Computed properties of Fr2Na3I3Cl2 (Cm)

This crystal was built from Fr2Na3I5 (C2/m; itself a constructed crystal) by replacing 40% of the I by Cl in an ordered pattern.

How was it computed?
Structure relaxed by PBEsol in a DFT program. Relaxed separately: the hybrid HSE06 and the machine-learned potential PET-MAD-S 1.6.

Computing times, on virtual CPUs of a shared AMD EPYC server
Method | k-points | One run
PBEsol | 6×6×6 | 3.3 min on 2 CPUs
r2SCAN | 6×6×6 | 1.8 min on 2 CPUs
HSE06 | 4×4×4 | 1.8 min on 6 CPUs
PET-MAD-S 1.6 | n/a | under 1 s on 1 CPU
One run is the wall time to compute the 10-atom cell from scratch, at fixed geometry with those k-points, plus any analysis of its bands, orbitals and charges, which differs between methods. Semilocal runs correct the energies, forces and stresses of HSE06 for a coarse k-mesh, and a single run's time leaves them out.

Spin-orbit coupling is left out of the properties listed below, though the crystal holds I. The formation energy's elemental references include the I2 molecule. The HSE06 k-mesh is coarse, which can put its gap about 0.05 eV off.

What does the calculation predict?
Method | Band gap (eV) | Formation energy (eV/atom) | Volume per atom (Å³) | Harmonic-mean electron mass (m_e)
PBEsol | 3.38 | −1.618 | 37.65 | n/a
HSE06 | 4.41 | −1.685 | 39.91 | 0.332
PET-MAD-S 1.6 | n/a | −1.829 | 39.20 | n/a

In PBEsol the gap is direct; the valence edge is mainly I p.

What is known of its stability?
At 0 K, PBEsol finds no imaginary vibration at the zone centre, though r2SCAN in a DFT program finds a vibration that is very soft or unstable. Its PBEsol energy of mixing from Fr2Na3I5 and Fr2Na3Cl5 in the C2/m structure is +15 meV/atom.

Where are the atoms?
{"space_group": "Cm (No. 8)", "abc_angstrom": [16.25, 4.856, 11.545], "angles": [90, 124.26, 90], "sites": [["Na", "2a", 0.0119, 0, 0.9933], ["Na", "2a", 0.6043, 0, 0.3856], ["Na", "2a", 0.405, 0, 0.6382], ["Cl", "2a", 0.4967, 0, 0.4999], ["I", "2a", 0.8141, 0, 0.6887], ["I", "2a", 0.1868, 0, 0.3186], ["Cl", "2a", 0.58, 0, 0.9064], ["I", "2a", 0.418, 0, 0.0761], ["Fr", "2a", 0.8291, 0, 0.2382], ["Fr", "2a", 0.1541, 0, 0.7551]]}